Relaxed structures: Cmcm InI(010) on Fm-3m BaO(100)

5 cells of InI(010) on 8 of BaO(100), with [201] along [001]; the film is strained by +4.7% and +1.7% in the plane and −1.4% along its normal. The learned potential PET-MAD placed the film on the substrate, for up to three pairs of terminations. DFT then relaxed up to 6 Å on each side of the interface, with the rest of the substrate held and the rest of the film rigid, and the same atoms of each slab alone.

The interface (56 Ba, 40 I, 40 In and 56 O atoms), relaxed in r2SCAN+rVV10:
192
Lattice="7.8013 7.8013 0 -7.8013 7.8013 0 0 0 56" pbc="T T F"
Ba -0.001 3.9 7.007
Ba 3.9 3.899 7.007
Ba -3.901 7.8 7.007
Ba -0.001 7.8 7.007
Ba 3.9 7.8 7.007
Ba 7.801 7.8 7.007
Ba 0 11.701 7.007
Ba 3.9 11.701 7.007
O -1.955 5.843 7.145
O 1.946 5.843 7.145
O -5.856 9.743 7.145
O -1.955 9.743 7.145
O 1.945 9.743 7.145
O 5.846 9.743 7.145
O -1.955 13.644 7.145
O 1.946 13.644 7.145
Ba -1.947 1.954 9.736
Ba 1.953 1.954 9.736
O -0.007 3.905 9.678
O 3.893 3.905 9.678
Ba -5.848 5.855 9.736
Ba -1.947 5.855 9.736
Ba 1.953 5.855 9.736
Ba 5.854 5.855 9.736
O -3.908 7.806 9.678
O -0.007 7.806 9.678
O 3.893 7.806 9.678
O 7.794 7.806 9.678
Ba -1.947 9.755 9.736
Ba 1.953 9.755 9.736
O -0.007 11.706 9.678
O 3.893 11.706 9.678
Ba 0 0 12.517
O -1.95 1.95 12.517
O 1.95 1.95 12.517
Ba -3.901 3.901 12.517
Ba 0 3.901 12.517
Ba 3.901 3.901 12.517
O -5.851 5.851 12.517
O -1.95 5.851 12.517
O 1.95 5.851 12.517
O 5.851 5.851 12.517
Ba -3.901 7.801 12.517
Ba 0 7.801 12.517
Ba 3.901 7.801 12.517
O -1.95 9.752 12.517
O 1.95 9.752 12.517
Ba 0 11.702 12.517
O 0 0 15.275
Ba -1.95 1.95 15.275
Ba 1.95 1.95 15.275
O -3.901 3.901 15.275
O 0 3.901 15.275
O 3.901 3.901 15.275
Ba -5.851 5.851 15.275
Ba -1.95 5.851 15.275
Ba 1.95 5.851 15.275
Ba 5.851 5.851 15.275
O -3.901 7.801 15.275
O 0 7.801 15.275
O 3.901 7.801 15.275
Ba -1.95 9.752 15.275
Ba 1.95 9.752 15.275
O 0 11.702 15.275
Ba 0 0 18.033
O -1.95 1.95 18.033
O 1.95 1.95 18.033
Ba -3.901 3.901 18.033
Ba 0 3.901 18.033
Ba 3.901 3.901 18.033
O -5.851 5.851 18.033
O -1.95 5.851 18.033
O 1.95 5.851 18.033
O 5.851 5.851 18.033
Ba -3.901 7.801 18.033
Ba 0 7.801 18.033
Ba 3.901 7.801 18.033
O -1.95 9.752 18.033
O 1.95 9.752 18.033
Ba 0 11.702 18.033
Ba -1.948 1.949 20.799
Ba 1.941 5.845 20.761
Ba 5.863 5.878 20.759
O 3.881 7.82 20.838
Ba -5.85 9.748 20.786
Ba -1.932 9.756 20.762
Ba 1.945 9.756 20.776
O -3.878 11.698 20.823
O -0.026 3.905 20.886
O -3.904 3.953 20.909
Ba -1.941 5.842 20.914
Ba -5.852 5.868 20.916
O -7.771 7.801 20.905
O -3.885 7.758 20.909
O -0.025 7.782 20.888
O 0.034 11.738 20.868
O 1.949 5.808 23.289
O 5.839 5.929 23.288
O 1.94 9.745 23.334
O -5.793 9.797 23.331
O -1.924 9.764 23.311
O 5.843 9.751 23.355
Ba 3.974 3.989 23.494
Ba 0.197 3.805 23.621
Ba 3.823 7.723 23.558
Ba 0.096 7.867 23.59
Ba 7.617 7.874 23.635
Ba -3.854 8.043 23.609
Ba 3.89 11.503 23.594
Ba -0.09 11.667 23.587
O -1.996 5.927 23.826
O 1.909 13.562 23.817
In -1.766 5.626 25.975
In -5.807 6.176 25.957
In 0.328 9.819 26.849
In 5.186 8.355 26.881
I 0.262 2.038 27.049
In 3.135 3.572 26.957
I 1.833 6.838 26.989
I -1.206 12.942 26.974
I -2.83 8.531 27.117
I 3.373 11.185 27.163
I -1.304 5.21 29.828
I -5.919 6.745 29.823
I 3.358 3.669 29.926
I 5.009 8.28 29.888
I 0.28 9.877 29.873
In 0.251 2.098 30.317
In 1.69 6.751 30.255
In -1.078 13.069 30.253
In -2.893 8.107 30.357
In 3.482 11.704 30.424
In -2.059 2.854 32.886
In 4.182 5.975 32.886
In -0.499 7.535 32.886
In -5.179 9.095 32.886
In 1.062 12.216 32.886
I 1.063 4.413 33.401
I -3.617 5.974 33.401
I 7.305 7.534 33.401
I 2.624 9.094 33.401
I -2.057 10.654 33.401
I -2.056 2.853 36.062
I 4.186 5.973 36.062
I -0.495 7.533 36.062
I -5.176 9.094 36.062
I 1.065 12.214 36.062
In 1.063 4.412 36.578
In -3.618 5.972 36.578
In 7.304 7.532 36.578
In 2.623 9.092 36.578
In -2.057 10.653 36.578
In 3.402 3.635 39.113
In -1.279 5.195 39.113
In -5.96 6.755 39.113
In 4.962 8.315 39.113
In 0.282 9.876 39.113
I 0.283 2.073 39.628
I 1.844 6.754 39.628
I -2.837 8.314 39.628
I 3.404 11.435 39.628
I -1.277 12.995 39.628
I 3.405 3.633 42.289
I -1.275 5.193 42.289
I -5.956 6.753 42.289
I 4.966 8.313 42.289
I 0.285 9.874 42.289
In 0.283 2.071 42.804
In 1.843 6.752 42.804
In -2.838 8.312 42.804
In 3.403 11.433 42.804
In -1.277 12.993 42.804
In -2.073 2.839 45.349
In 4.168 5.959 45.349
In -0.513 7.519 45.349
In -5.193 9.08 45.349
In 1.048 12.2 45.349
I 1.067 4.408 45.831
I -3.614 5.968 45.831
I 7.308 7.529 45.831
I 2.627 9.089 45.831
I -2.054 10.649 45.831
I -2.05 2.857 48.526
I 4.191 5.977 48.526
I -0.49 7.538 48.526
I -5.17 9.098 48.526
I 1.07 12.218 48.526
In 1.066 4.409 49.02
In -3.615 5.97 49.02
In 7.307 7.53 49.02
In 2.626 9.09 49.02
In -2.055 10.65 49.02

The strained slab of Cmcm InI(010) alone (40 I and 40 In atoms), relaxed in r2SCAN+rVV10:
80
Lattice="7.8013 7.8013 0 -7.8013 7.8013 0 0 0 35.84" pbc="T T F"
In 3.397 3.644 6.788
In -1.283 5.205 6.787
In -5.964 6.765 6.787
In 4.962 8.326 6.78
In 0.279 9.886 6.783
I 0.278 2.098 7.231
I 1.838 6.769 7.23
I -2.845 8.332 7.229
I 3.401 11.459 7.23
I -1.284 13.018 7.232
I 3.403 3.655 9.923
I -1.279 5.216 9.92
I -5.96 6.777 9.922
I 4.963 8.338 9.917
I 0.282 9.897 9.921
In 0.28 2.098 10.408
In 1.84 6.778 10.408
In -2.841 8.338 10.408
In 3.401 11.461 10.409
In -1.28 13.02 10.41
In -2.057 2.877 12.958
In 4.184 5.997 12.958
In -0.497 7.557 12.958
In -5.178 9.118 12.958
In 1.063 12.238 12.958
I 1.065 4.436 13.473
I -3.616 5.996 13.473
I 7.306 7.556 13.473
I 2.625 9.117 13.473
I -2.056 10.677 13.473
I -2.054 2.875 16.134
I 4.187 5.995 16.134
I -0.494 7.556 16.134
I -5.175 9.116 16.134
I 1.067 12.236 16.134
In 1.065 4.434 16.65
In -3.616 5.994 16.65
In 7.306 7.555 16.65
In 2.625 9.115 16.65
In -2.056 10.675 16.65
In 3.404 3.657 19.185
In -1.277 5.217 19.185
In -5.958 6.777 19.185
In 4.964 8.338 19.185
In 0.283 9.898 19.185
I 0.285 2.095 19.7
I 1.845 6.776 19.7
I -2.836 8.336 19.7
I 3.406 11.457 19.7
I -1.275 13.017 19.7
I 3.407 3.655 22.361
I -1.274 5.215 22.361
I -5.955 6.775 22.361
I 4.967 8.336 22.361
I 0.286 9.896 22.361
In 0.284 2.094 22.877
In 1.845 6.774 22.877
In -2.836 8.335 22.877
In 3.405 11.455 22.877
In -1.276 13.015 22.877
In -2.071 2.861 25.422
In 4.17 5.981 25.422
In -0.511 7.542 25.422
In -5.192 9.102 25.422
In 1.049 12.223 25.422
I 1.069 4.43 25.903
I -3.612 5.99 25.903
I 7.309 7.551 25.903
I 2.629 9.111 25.903
I -2.052 10.671 25.903
I -2.048 2.879 28.598
I 4.193 6 28.598
I -0.488 7.56 28.598
I -5.169 9.12 28.598
I 1.072 12.241 28.598
In 1.067 4.432 29.093
In -3.614 5.992 29.093
In 7.308 7.552 29.093
In 2.627 9.112 29.093
In -2.053 10.673 29.093
